Relaxed crystal structures

Rh5AuGa4 (P4/mmm), relaxed in r2SCAN:
{"group": "P4/mmm", "cell": {"a": 2.993, "c": 15.613}, "sites": [["Rh", "1a", 0, 0, 0], ["Rh", "2g", 0, 0, 0.1901], ["Rh", "2g", 0, 0, 0.3784], ["Au", "1d", 0.5, 0.5, 0.5], ["Ga", "2h", 0.5, 0.5, 0.0974], ["Ga", "2h", 0.5, 0.5, 0.293]]}

Rh5AuGa4 (R-3m), relaxed in r2SCAN:
{"group": "R-3m", "cell": {"a": 4.266, "c": 26.733}, "sites": [["Au", "3a", 0, 0, 0], ["Rh", "6c", 0, 0, 0.1049], ["Ga", "6c", 0, 0, 0.1985], ["Rh", "6c", 0, 0, 0.2911], ["Ga", "6c", 0, 0, 0.3983], ["Rh", "3b", 0, 0, 0.5]]}

Rh6Ga5 (Immm), relaxed in r2SCAN:
{"group": "Immm", "cell": {"a": 4.184, "b": 5.918, "c": 12.565}, "sites": [["Rh", "4g", 0, 0.2498, 0], ["Rh", "8l", 0, 0.25, 0.3325], ["Ga", "2b", 0, 0.5, 0.5], ["Ga", "4i", 0, 0, 0.1663], ["Ga", "4j", 0.5, 0, 0.339]]}

Rh6Ga5 (I4/mmm), relaxed in r2SCAN:
{"group": "I4/mmm", "cell": {"a": 2.98, "c": 33.675}, "sites": [["Ga", "2a", 0, 0, 0], ["Ga", "4e", 0, 0, 0.0903], ["Ga", "4e", 0, 0, 0.1815], ["Rh", "4e", 0, 0, 0.4554], ["Rh", "4e", 0, 0, 0.3667], ["Rh", "4e", 0, 0, 0.2784]]}

Rh3Ga (I4/mmm), relaxed in r2SCAN:
{"group": "I4/mmm", "cell": {"a": 3.85, "c": 7.417}, "sites": [["Rh", "2a", 0, 0, 0], ["Rh", "4d", 0, 0.5, 0.25], ["Ga", "2b", 0, 0, 0.5]]}
